Relaxed surfaces of ZrPdAs (Pmmn)

Miller indices refer to the conventional cell with roughly a = 3.9 Å, b = 19.3 Å, c = 6.7 Å. A slab's termination, or an adsorbate's site, needn't be the most stable one. Unless it was free, the lattice is the bulk crystal's, which may come from another functional.

A (102) slab (40 As, 40 Pd and 40 Zr atoms), relaxed in r2SCAN:
120
Lattice="10.3349 0 0 0 19.5711 0 0 0 24.0512" pbc="T T F"
As 2.563 1.064 7.442
As 2.563 8.722 7.442
As 7.69 2.844 7.46
As 7.69 6.941 7.46
As 7.708 14.678 7.577
Zr 0.114 2.355 7.943
Zr 0.114 7.431 7.943
Pd 10.179 14.678 7.877
Zr 5.303 1.538 7.956
Zr 5.303 8.248 7.956
Pd 8.168 0.416 8.201
Pd 3.191 3.469 8.217
Pd 3.191 6.316 8.217
Pd 8.168 9.37 8.201
Pd 5.562 13.235 8.213
Pd 5.562 16.121 8.213
Zr 3.048 14.678 8.297
Zr 5.819 4.893 8.406
Pd 0.547 10.241 8.4
Pd 0.547 19.116 8.4
As 6.154 10.835 8.485
As 6.154 18.522 8.485
Pd 8.705 4.893 8.596
As 1.138 12.664 8.604
As 1.138 16.692 8.604
As 1.08 4.893 8.651
Zr 3.434 11.09 8.719
Zr 8.643 12.233 8.663
Zr 8.643 17.123 8.663
Zr 3.434 18.267 8.719
As 9.954 1.073 10.2
As 4.772 2.913 10.21
As 4.772 6.872 10.21
As 9.954 8.712 10.2
As 4.77 14.678 10.249
Pd 7.417 14.678 10.164
Zr 2.408 1.361 10.259
Zr 7.6 2.496 10.278
Zr 7.6 7.29 10.278
Zr 2.408 8.425 10.259
Pd 5.33 0.445 10.623
Pd 5.33 9.341 10.623
Zr 0.061 14.678 10.551
Pd 0.298 3.465 10.788
Zr 2.889 4.893 10.848
Pd 0.298 6.321 10.788
Pd 2.58 13.185 10.769
Pd 2.58 16.172 10.769
Pd 8.025 10.306 10.891
Pd 8.025 19.051 10.891
Zr 5.712 12.23 11.035
Zr 5.712 17.126 11.035
Zr 0.555 11.202 11.134
Zr 0.555 18.155 11.134
As 8.498 4.893 11.242
Pd 5.892 4.893 11.259
As 3.33 10.829 11.425
As 8.471 12.744 11.379
As 8.471 16.612 11.379
As 3.33 18.527 11.425
As 7.005 1.044 12.627
As 7.005 8.742 12.627
As 1.864 2.959 12.672
As 1.864 6.827 12.672
As 1.837 14.678 12.809
Pd 4.443 14.678 12.792
Zr 9.779 1.416 12.917
Zr 9.779 8.369 12.917
Zr 4.623 2.445 13.016
Zr 4.623 7.341 13.016
Pd 2.31 0.52 13.16
Pd 2.31 9.265 13.16
Zr 7.446 14.678 13.204
Pd 7.755 3.399 13.282
Pd 7.755 6.386 13.282
Pd 10.037 13.25 13.263
Pd 10.037 16.107 13.263
Pd 5.005 10.23 13.428
Pd 5.005 19.126 13.428
Zr 10.274 4.893 13.5
As 5.565 4.893 13.802
Zr 7.927 11.147 13.792
Zr 2.735 12.282 13.773
As 5.563 12.699 13.842
As 5.563 16.658 13.842
Zr 2.735 17.075 13.773
Zr 7.927 18.21 13.792
Pd 2.918 4.893 13.887
As 0.381 10.859 13.851
As 0.381 18.498 13.851
Zr 6.901 1.304 15.333
Zr 6.901 8.481 15.333
Zr 1.692 2.448 15.388
As 9.197 2.879 15.447
As 9.197 6.907 15.447
Zr 1.692 7.338 15.388
As 9.255 14.678 15.4
Pd 1.63 14.678 15.455
As 4.181 1.05 15.566
As 4.181 8.736 15.566
Zr 4.516 14.678 15.645
Pd 9.788 0.455 15.651
Pd 9.788 9.33 15.651
Pd 4.773 3.45 15.838
Zr 7.287 4.893 15.754
Pd 4.773 6.336 15.838
Pd 7.144 13.255 15.834
Pd 7.144 16.102 15.834
Pd 2.167 10.201 15.85
Pd 2.167 19.155 15.85
Zr 5.032 11.323 16.095
Zr 10.221 12.14 16.108
Zr 10.221 17.217 16.108
Zr 5.032 18.033 16.095
Pd 0.156 4.893 16.174
As 2.627 4.893 16.474
As 7.772 10.849 16.609
As 2.645 12.63 16.591
As 2.645 16.727 16.591
As 7.772 18.507 16.609

A (102) slab with H added as an adsorbate (40 As, 1 H, 40 Pd and 40 Zr atoms), relaxed in r2SCAN with the first 60 atoms held:
121
Lattice="10.3349 0 0 0 19.5711 0 0 0 24.0512" pbc="T T F"
As 2.563 1.064 6.192
As 7.69 2.844 6.21
As 7.69 6.941 6.21
As 2.563 8.722 6.192
As 7.708 14.678 6.327
Pd 10.179 14.678 6.627
Zr 5.303 1.538 6.706
Zr 0.114 2.355 6.693
Zr 0.114 7.431 6.693
Zr 5.303 8.248 6.706
Pd 8.168 0.416 6.951
Pd 3.191 3.469 6.967
Pd 3.191 6.316 6.967
Pd 8.168 9.37 6.951
Pd 5.562 13.235 6.963
Zr 3.048 14.678 7.047
Pd 5.562 16.121 6.963
Zr 5.819 4.893 7.156
Pd 0.547 10.241 7.15
As 6.154 10.835 7.235
As 6.154 18.522 7.235
Pd 0.547 19.116 7.15
Pd 8.705 4.893 7.346
As 1.08 4.893 7.401
Zr 8.643 12.233 7.413
As 1.138 12.664 7.354
As 1.138 16.692 7.354
Zr 8.643 17.123 7.413
Zr 3.434 11.09 7.469
Zr 3.434 18.267 7.469
As 9.954 1.073 8.95
As 9.954 8.712 8.95
Pd 7.417 14.678 8.914
Zr 2.408 1.361 9.009
Zr 7.6 2.496 9.028
As 4.772 2.913 8.96
As 4.772 6.872 8.96
Zr 7.6 7.29 9.028
Zr 2.408 8.425 9.009
As 4.77 14.678 8.999
Zr 0.061 14.678 9.301
Pd 5.33 0.445 9.373
Pd 5.33 9.341 9.373
Pd 0.298 3.465 9.538
Pd 0.298 6.321 9.538
Pd 2.58 13.185 9.519
Pd 2.58 16.172 9.519
Zr 2.889 4.893 9.598
Pd 8.025 10.306 9.641
Pd 8.025 19.051 9.641
Zr 5.712 12.23 9.785
Zr 5.712 17.126 9.785
Zr 0.555 11.202 9.884
Zr 0.555 18.155 9.884
Pd 5.892 4.893 10.009
As 8.498 4.893 9.992
As 8.471 12.744 10.129
As 8.471 16.612 10.129
As 3.33 10.829 10.175
As 3.33 18.527 10.175
As 7.001 1.024 11.397
As 1.861 2.966 11.422
As 1.862 6.83 11.421
As 7.003 8.744 11.376
Pd 4.441 14.677 11.541
As 1.836 14.673 11.554
Zr 9.769 1.406 11.662
Zr 4.621 2.451 11.748
Zr 9.773 8.367 11.669
Zr 4.623 7.341 11.761
Pd 2.308 0.526 11.901
Pd 2.306 9.269 11.906
Pd 7.712 3.382 12.041
Pd 7.738 6.382 12.033
Pd 10.036 13.244 12.018
Zr 7.444 14.677 11.957
Pd 10.044 16.102 12.008
Zr 10.265 4.905 12.239
Pd 5.004 10.233 12.172
Pd 5.011 19.121 12.178
Zr 2.732 12.285 12.526
Zr 2.73 17.069 12.515
Zr 7.942 18.184 12.524
Pd 2.921 4.902 12.64
As 5.566 4.883 12.576
As 0.375 10.854 12.603
Zr 7.917 11.157 12.551
As 5.561 12.7 12.594
As 5.561 16.655 12.59
As 0.381 18.499 12.602
Zr 6.862 1.363 14.121
Zr 1.713 2.456 14.129
As 9.221 2.888 14.141
Zr 1.703 7.347 14.14
Zr 6.905 8.493 14.08
As 9.245 14.684 14.149
As 9.219 6.922 14.204
Pd 1.619 14.681 14.197
As 4.139 1.017 14.267
As 4.175 8.762 14.312
Pd 9.767 0.465 14.396
Pd 9.779 9.344 14.406
Zr 4.505 14.685 14.398
Zr 7.347 4.904 14.513
Pd 4.813 6.378 14.543
Pd 2.159 10.22 14.596
Pd 7.129 13.276 14.597
Pd 7.142 16.126 14.591
Pd 2.137 19.144 14.587
Pd 4.671 3.426 14.651
Zr 5.01 18.025 14.841
Pd 0.17 4.888 14.916
Zr 5.025 11.338 14.851
Zr 10.213 12.148 14.86
Zr 10.199 17.219 14.854
As 2.629 4.933 15.234
H 6.349 3.174 15.26
As 2.635 12.643 15.347
As 2.621 16.73 15.341
As 7.747 18.554 15.329
As 7.762 10.867 15.366

A (102) slab with H added as an adsorbate (40 As, 1 H, 40 Pd and 40 Zr atoms), relaxed in r2SCAN with the first 60 atoms held:
121
Lattice="10.3349 0 0 0 19.5711 0 0 0 24.0512" pbc="T T F"
As 2.563 1.064 6.192
As 7.69 2.844 6.21
As 7.69 6.941 6.21
As 2.563 8.722 6.192
As 7.708 14.678 6.327
Pd 10.179 14.678 6.627
Zr 5.303 1.538 6.706
Zr 0.114 2.355 6.693
Zr 0.114 7.431 6.693
Zr 5.303 8.248 6.706
Pd 8.168 0.416 6.951
Pd 3.191 3.469 6.967
Pd 3.191 6.316 6.967
Pd 8.168 9.37 6.951
Pd 5.562 13.235 6.963
Zr 3.048 14.678 7.047
Pd 5.562 16.121 6.963
Zr 5.819 4.893 7.156
Pd 0.547 10.241 7.15
As 6.154 10.835 7.235
As 6.154 18.522 7.235
Pd 0.547 19.116 7.15
Pd 8.705 4.893 7.346
As 1.08 4.893 7.401
Zr 8.643 12.233 7.413
As 1.138 12.664 7.354
As 1.138 16.692 7.354
Zr 8.643 17.123 7.413
Zr 3.434 11.09 7.469
Zr 3.434 18.267 7.469
As 9.954 1.073 8.95
As 9.954 8.712 8.95
Pd 7.417 14.678 8.914
Zr 2.408 1.361 9.009
Zr 7.6 2.496 9.028
As 4.772 2.913 8.96
As 4.772 6.872 8.96
Zr 7.6 7.29 9.028
Zr 2.408 8.425 9.009
As 4.77 14.678 8.999
Zr 0.061 14.678 9.301
Pd 5.33 0.445 9.373
Pd 5.33 9.341 9.373
Pd 0.298 3.465 9.538
Pd 0.298 6.321 9.538
Pd 2.58 13.185 9.519
Pd 2.58 16.172 9.519
Zr 2.889 4.893 9.598
Pd 8.025 10.306 9.641
Pd 8.025 19.051 9.641
Zr 5.712 12.23 9.785
Zr 5.712 17.126 9.785
Zr 0.555 11.202 9.884
Zr 0.555 18.155 9.884
Pd 5.892 4.893 10.009
As 8.498 4.893 9.992
As 8.471 12.744 10.129
As 8.471 16.612 10.129
As 3.33 10.829 10.175
As 3.33 18.527 10.175
As 6.999 1.032 11.382
As 1.862 2.961 11.421
As 1.862 6.827 11.421
As 7.001 8.738 11.373
As 1.839 14.672 11.558
Pd 4.435 14.682 11.55
Zr 9.776 1.42 11.664
Zr 9.775 8.368 11.666
Zr 4.619 2.441 11.765
Zr 4.621 7.341 11.766
Pd 2.303 0.521 11.904
Pd 2.305 9.266 11.906
Pd 7.74 3.392 12.028
Pd 7.748 6.384 12.033
Pd 10.042 13.246 12.008
Zr 7.446 14.685 11.954
Pd 10.039 16.106 12.005
Zr 10.269 4.893 12.248
Pd 5.009 10.238 12.179
Pd 4.993 19.122 12.198
Zr 7.929 11.135 12.526
Zr 2.729 12.272 12.522
Zr 2.727 17.071 12.527
Pd 2.919 4.895 12.634
As 5.56 4.89 12.555
As 0.381 10.855 12.603
As 5.552 12.714 12.61
As 5.579 16.664 12.585
Zr 7.923 18.209 12.555
As 0.376 18.499 12.595
Zr 6.885 1.314 14.092
Zr 1.691 2.454 14.132
Zr 1.687 7.338 14.134
Zr 6.898 8.481 14.08
As 9.293 14.669 14.135
As 9.186 2.888 14.184
As 9.194 6.906 14.192
Pd 1.648 14.668 14.206
As 4.174 1.06 14.316
As 4.179 8.737 14.313
Pd 9.79 0.47 14.39
Pd 9.779 9.332 14.399
Zr 4.499 14.757 14.414
Zr 7.28 4.897 14.509
Pd 7.185 13.219 14.524
Pd 4.77 3.457 14.6
Pd 4.768 6.336 14.598
Pd 2.167 10.195 14.599
Pd 7.29 16.123 14.62
Pd 2.17 19.173 14.592
Zr 5.027 11.321 14.849
Pd 0.154 4.893 14.921
Zr 10.219 12.136 14.859
Zr 10.206 17.232 14.853
Zr 5.01 17.986 14.867
As 2.623 4.9 15.222
As 2.654 12.627 15.339
As 7.765 10.837 15.361
As 2.567 16.761 15.359
As 7.775 18.569 15.364
H 5.613 16.09 15.522

A (102) slab with H added as an adsorbate (40 As, 1 H, 40 Pd and 40 Zr atoms), relaxed in r2SCAN with the first 60 atoms held:
121
Lattice="10.3349 0 0 0 19.5711 0 0 0 24.0512" pbc="T T F"
As 2.563 1.064 6.192
As 7.69 2.844 6.21
As 7.69 6.941 6.21
As 2.563 8.722 6.192
As 7.708 14.678 6.327
Pd 10.179 14.678 6.627
Zr 5.303 1.538 6.706
Zr 0.114 2.355 6.693
Zr 0.114 7.431 6.693
Zr 5.303 8.248 6.706
Pd 8.168 0.416 6.951
Pd 3.191 3.469 6.967
Pd 3.191 6.316 6.967
Pd 8.168 9.37 6.951
Pd 5.562 13.235 6.963
Zr 3.048 14.678 7.047
Pd 5.562 16.121 6.963
Zr 5.819 4.893 7.156
Pd 0.547 10.241 7.15
As 6.154 10.835 7.235
As 6.154 18.522 7.235
Pd 0.547 19.116 7.15
Pd 8.705 4.893 7.346
As 1.08 4.893 7.401
Zr 8.643 12.233 7.413
As 1.138 12.664 7.354
As 1.138 16.692 7.354
Zr 8.643 17.123 7.413
Zr 3.434 11.09 7.469
Zr 3.434 18.267 7.469
As 9.954 1.073 8.95
As 9.954 8.712 8.95
Pd 7.417 14.678 8.914
Zr 2.408 1.361 9.009
Zr 7.6 2.496 9.028
As 4.772 2.913 8.96
As 4.772 6.872 8.96
Zr 7.6 7.29 9.028
Zr 2.408 8.425 9.009
As 4.77 14.678 8.999
Zr 0.061 14.678 9.301
Pd 5.33 0.445 9.373
Pd 5.33 9.341 9.373
Pd 0.298 3.465 9.538
Pd 0.298 6.321 9.538
Pd 2.58 13.185 9.519
Pd 2.58 16.172 9.519
Zr 2.889 4.893 9.598
Pd 8.025 10.306 9.641
Pd 8.025 19.051 9.641
Zr 5.712 12.23 9.785
Zr 5.712 17.126 9.785
Zr 0.555 11.202 9.884
Zr 0.555 18.155 9.884
Pd 5.892 4.893 10.009
As 8.498 4.893 9.992
As 8.471 12.744 10.129
As 8.471 16.612 10.129
As 3.33 10.829 10.175
As 3.33 18.527 10.175
As 7.001 1.03 11.38
As 1.858 2.959 11.421
As 1.858 6.827 11.421
As 7.001 8.756 11.38
Pd 4.416 14.678 11.52
As 1.826 14.678 11.558
Zr 9.774 1.415 11.669
Zr 9.774 8.37 11.669
Zr 4.621 2.44 11.767
Zr 4.621 7.345 11.767
Pd 2.303 0.521 11.907
Pd 2.303 9.265 11.907
Zr 7.443 14.678 11.926
Pd 7.741 3.393 12.026
Pd 7.741 6.392 12.026
Pd 10.034 13.242 12.012
Pd 10.034 16.115 12.012
Pd 5 10.251 12.175
Pd 5 19.106 12.175
Zr 10.263 4.893 12.251
Zr 2.724 12.284 12.521
Zr 2.724 17.072 12.521
Pd 2.914 4.893 12.631
As 5.556 4.893 12.552
As 0.373 10.853 12.604
Zr 7.911 11.164 12.566
As 5.566 12.725 12.615
As 5.566 16.632 12.615
Zr 7.911 18.193 12.566
As 0.373 18.504 12.604
Zr 6.88 1.306 14.081
Zr 1.674 2.451 14.134
Zr 1.674 7.335 14.134
Zr 6.88 8.48 14.081
As 9.235 14.678 14.122
As 9.181 2.879 14.191
As 9.181 6.907 14.191
Pd 1.58 14.678 14.205
As 4.153 1.061 14.303
As 4.153 8.724 14.303
Pd 9.758 0.452 14.404
Pd 9.758 9.334 14.404
Zr 4.436 14.678 14.368
Zr 7.275 4.893 14.503
Pd 4.765 3.452 14.596
Pd 4.765 6.334 14.596
Pd 2.146 10.199 14.597
Pd 2.146 19.158 14.597
Pd 7.124 13.233 14.671
Pd 7.124 16.123 14.671
Zr 5 11.291 14.845
Zr 5 18.066 14.845
Pd 0.14 4.893 14.928
Zr 10.191 12.143 14.853
Zr 10.191 17.214 14.853
As 2.613 4.893 15.217
As 2.614 12.626 15.338
As 2.614 16.731 15.338
As 7.741 10.829 15.386
As 7.741 18.527 15.386
H 6.238 14.678 15.473

A (102) slab with N added as an adsorbate (40 As, 1 N, 40 Pd and 40 Zr atoms), relaxed in r2SCAN with the first 60 atoms held:
121
Lattice="10.3349 0 0 0 19.5711 0 0 0 24.0512" pbc="T T F"
As 2.563 1.064 6.192
As 7.69 2.844 6.21
As 7.69 6.941 6.21
As 2.563 8.722 6.192
As 7.708 14.678 6.327
Pd 10.179 14.678 6.627
Zr 5.303 1.538 6.706
Zr 0.114 2.355 6.693
Zr 0.114 7.431 6.693
Zr 5.303 8.248 6.706
Pd 8.168 0.416 6.951
Pd 3.191 3.469 6.967
Pd 3.191 6.316 6.967
Pd 8.168 9.37 6.951
Pd 5.562 13.235 6.963
Zr 3.048 14.678 7.047
Pd 5.562 16.121 6.963
Zr 5.819 4.893 7.156
Pd 0.547 10.241 7.15
As 6.154 10.835 7.235
As 6.154 18.522 7.235
Pd 0.547 19.116 7.15
Pd 8.705 4.893 7.346
As 1.08 4.893 7.401
Zr 8.643 12.233 7.413
As 1.138 12.664 7.354
As 1.138 16.692 7.354
Zr 8.643 17.123 7.413
Zr 3.434 11.09 7.469
Zr 3.434 18.267 7.469
As 9.954 1.073 8.95
As 9.954 8.712 8.95
Pd 7.417 14.678 8.914
Zr 2.408 1.361 9.009
Zr 7.6 2.496 9.028
As 4.772 2.913 8.96
As 4.772 6.872 8.96
Zr 7.6 7.29 9.028
Zr 2.408 8.425 9.009
As 4.77 14.678 8.999
Zr 0.061 14.678 9.301
Pd 5.33 0.445 9.373
Pd 5.33 9.341 9.373
Pd 0.298 3.465 9.538
Pd 0.298 6.321 9.538
Pd 2.58 13.185 9.519
Pd 2.58 16.172 9.519
Zr 2.889 4.893 9.598
Pd 8.025 10.306 9.641
Pd 8.025 19.051 9.641
Zr 5.712 12.23 9.785
Zr 5.712 17.126 9.785
Zr 0.555 11.202 9.884
Zr 0.555 18.155 9.884
Pd 5.892 4.893 10.009
As 8.498 4.893 9.992
As 8.471 12.744 10.129
As 8.471 16.612 10.129
As 3.33 10.829 10.175
As 3.33 18.527 10.175
As 7.007 1.051 11.376
As 1.869 2.942 11.421
As 1.867 6.82 11.417
As 7.024 8.751 11.442
Pd 4.446 14.676 11.539
Zr 9.781 8.407 11.637
As 1.84 14.679 11.553
Zr 9.774 1.407 11.67
Zr 4.633 2.446 11.741
Zr 4.624 7.312 11.714
Pd 2.313 0.51 11.913
Pd 2.342 9.252 11.922
Pd 7.764 3.42 12.036
Pd 10.044 13.251 12.009
Zr 7.445 14.671 11.964
Pd 10.038 16.107 12.013
Pd 7.7 6.397 12.099
Zr 10.286 4.86 12.199
Pd 5.03 10.211 12.191
Pd 5.009 19.128 12.174
Zr 7.937 11.185 12.524
Zr 2.745 12.288 12.515
Zr 2.74 17.069 12.526
Zr 7.925 18.204 12.544
Pd 2.908 4.871 12.645
As 5.583 4.897 12.578
As 0.384 10.862 12.605
As 5.572 12.695 12.592
As 5.568 16.657 12.591
As 0.381 18.493 12.605
As 9.342 6.899 14.021
Zr 6.913 1.28 14.074
Zr 1.699 2.432 14.149
Zr 1.743 7.313 14.133
As 9.255 14.685 14.146
As 9.193 2.87 14.189
Pd 1.624 14.679 14.198
As 4.184 1.01 14.321
As 4.115 8.859 14.257
Pd 9.8 0.446 14.404
Zr 6.872 8.281 14.366
Pd 9.734 9.34 14.401
Zr 4.519 14.669 14.392
Pd 4.795 3.401 14.473
Pd 4.55 6.454 14.574
Pd 2.098 10.234 14.598
Pd 7.162 13.258 14.611
Pd 7.141 16.095 14.598
Pd 2.168 19.136 14.606
Zr 7.294 5.06 14.692
Pd 0.158 4.874 14.891
Zr 5.003 11.365 14.862
Zr 10.2 12.151 14.863
Zr 10.226 17.212 14.864
Zr 5.032 18.014 14.852
As 2.613 4.836 15.247
As 7.738 10.833 15.332
As 2.613 12.636 15.347
As 2.647 16.712 15.345
As 7.775 18.496 15.359
N 6.564 6.684 15.494

A (102) slab (30 As, 30 Pd and 30 Zr atoms), relaxed in RPBE:
90
Lattice="10.4477 0 0 0 19.7992 0 0 0 21.5499" pbc="T T F"
As 2.559 1.056 7.433
As 2.559 8.844 7.433
As 7.695 2.892 7.476
As 7.695 7.007 7.476
As 7.752 14.849 7.487
Zr 0.046 2.357 7.894
Zr 0.046 7.543 7.894
Zr 5.321 1.55 7.984
Zr 5.321 8.35 7.984
Pd 10.221 14.849 7.99
Pd 8.22 0.44 8.204
Pd 3.17 3.505 8.194
Pd 3.17 6.394 8.194
Pd 8.22 9.46 8.204
Pd 5.554 13.397 8.217
Pd 5.554 16.302 8.217
Pd 0.519 10.373 8.399
As 6.179 10.967 8.415
Zr 3.047 14.849 8.373
As 6.179 18.732 8.415
Pd 0.519 19.326 8.399
As 1.022 4.95 8.485
Zr 5.843 4.95 8.528
Pd 8.796 4.95 8.556
Zr 8.679 12.36 8.629
Zr 8.679 17.338 8.629
Zr 3.426 11.254 8.701
As 1.115 12.822 8.66
As 1.115 16.877 8.66
Zr 3.426 18.445 8.701
Pd 7.477 14.849 10.101
As 10.069 1.102 10.185
As 10.069 8.798 10.185
Zr 2.452 1.401 10.301
As 4.858 2.95 10.261
As 4.858 6.949 10.261
Zr 2.452 8.499 10.301
Zr 7.652 2.485 10.406
Zr 7.652 7.414 10.406
As 4.823 14.849 10.363
Pd 5.4 0.398 10.567
Pd 5.4 9.502 10.567
Pd 0.458 3.496 10.688
Pd 0.458 6.403 10.688
Zr 0.07 14.849 10.73
Zr 2.921 4.95 10.82
Pd 2.532 13.396 10.862
Pd 2.532 16.303 10.862
Pd 8.038 10.297 10.983
Pd 8.038 19.402 10.983
Zr 5.786 12.385 11.144
Zr 5.786 17.314 11.144
As 8.615 4.95 11.187
Zr 0.538 11.3 11.249
Zr 0.538 18.398 11.249
As 8.58 12.85 11.289
As 8.58 16.849 11.289
Pd 5.961 4.95 11.449
As 3.369 11.001 11.365
As 3.369 18.697 11.365
Zr 10.012 1.354 12.848
Zr 10.012 8.546 12.848
Zr 4.759 2.461 12.92
As 1.875 2.923 12.89
As 1.875 6.977 12.89
Zr 4.759 7.439 12.92
Pd 4.642 14.849 12.994
Zr 7.595 14.849 13.022
As 7.259 1.067 13.135
As 7.259 8.833 13.135
As 1.968 14.849 13.065
Pd 2.471 0.473 13.15
Zr 10.39 4.95 13.177
Pd 2.471 9.426 13.15
Pd 7.884 3.497 13.332
Pd 7.884 6.402 13.332
Pd 5.218 10.339 13.346
Pd 5.218 19.36 13.346
Pd 10.268 13.405 13.356
Pd 10.268 16.294 13.356
Pd 3.217 4.95 13.56
Zr 8.117 11.449 13.565
Zr 8.117 18.249 13.565
Zr 2.945 12.256 13.655
Zr 2.945 17.443 13.655
As 5.686 4.95 14.063
As 0.431 10.955 14.117
As 5.743 12.792 14.074
As 5.743 16.907 14.074
As 0.431 18.744 14.117

A (102) slab with N added as an adsorbate (30 As, 1 N, 30 Pd and 30 Zr atoms), relaxed in RPBE with the first 47 atoms held:
91
Lattice="10.4477 0 0 0 19.7992 0 0 0 21.5499" pbc="T T F"
As 2.559 1.056 6.183
As 7.695 2.892 6.226
As 7.695 7.007 6.226
As 2.559 8.844 6.183
As 7.752 14.849 6.237
Zr 0.046 2.357 6.644
Zr 0.046 7.543 6.644
Zr 5.321 1.55 6.734
Zr 5.321 8.35 6.734
Pd 10.221 14.849 6.74
Pd 3.17 3.505 6.944
Pd 3.17 6.394 6.944
Pd 8.22 0.44 6.954
Pd 8.22 9.46 6.954
Pd 5.554 13.397 6.967
Pd 5.554 16.302 6.967
Pd 0.519 10.373 7.149
Zr 3.047 14.849 7.123
Pd 0.519 19.326 7.149
As 1.022 4.95 7.235
As 6.179 10.967 7.165
As 6.179 18.732 7.165
Zr 5.843 4.95 7.278
Pd 8.796 4.95 7.306
Zr 8.679 12.36 7.379
As 1.115 12.822 7.41
As 1.115 16.877 7.41
Zr 8.679 17.338 7.379
Zr 3.426 11.254 7.451
Zr 3.426 18.445 7.451
As 10.069 1.102 8.935
As 10.069 8.798 8.935
Pd 7.477 14.849 8.851
As 4.858 2.95 9.011
As 4.858 6.949 9.011
Zr 2.452 1.401 9.051
Zr 2.452 8.499 9.051
As 4.823 14.849 9.113
Zr 7.652 2.485 9.156
Zr 7.652 7.414 9.156
Pd 5.4 0.398 9.317
Pd 5.4 9.502 9.317
Pd 0.458 3.496 9.438
Pd 0.458 6.403 9.438
Zr 0.07 14.849 9.48
Pd 2.532 13.396 9.612
Pd 2.532 16.303 9.612
Zr 2.93 4.933 9.538
Pd 8.055 10.309 9.721
Pd 8.038 19.412 9.753
Zr 5.785 12.385 9.887
Zr 5.788 17.31 9.893
As 8.653 4.952 9.966
Zr 0.536 11.313 9.958
As 8.577 12.856 10.038
As 8.581 16.856 10.039
Zr 0.534 18.396 10.005
As 3.36 11.006 10.117
As 3.366 18.695 10.115
Pd 5.947 4.938 10.2
As 2.004 6.979 11.471
Zr 10.025 1.33 11.598
As 1.874 2.912 11.637
Zr 4.763 2.456 11.68
Zr 4.784 7.414 11.66
Pd 4.631 14.848 11.746
Zr 9.98 8.351 11.834
As 7.181 8.93 11.807
As 1.959 14.858 11.808
Zr 7.573 14.853 11.766
Pd 2.478 0.461 11.907
As 7.267 1.03 11.925
Pd 2.41 9.444 11.895
Pd 7.9 3.451 11.954
Zr 10.405 5.116 12.125
Pd 7.649 6.479 12.11
Pd 5.148 10.362 12.102
Pd 10.273 13.401 12.093
Pd 10.247 16.28 12.116
Pd 5.216 19.347 12.094
Pd 3.196 4.935 12.306
Zr 8.089 11.476 12.324
Zr 8.113 18.226 12.334
Zr 2.921 12.265 12.41
Zr 2.937 17.438 12.408
As 5.654 4.904 12.826
As 0.392 10.943 12.838
As 5.714 12.789 12.828
As 5.734 16.902 12.828
As 0.429 18.724 12.874
N 9.686 6.742 12.972
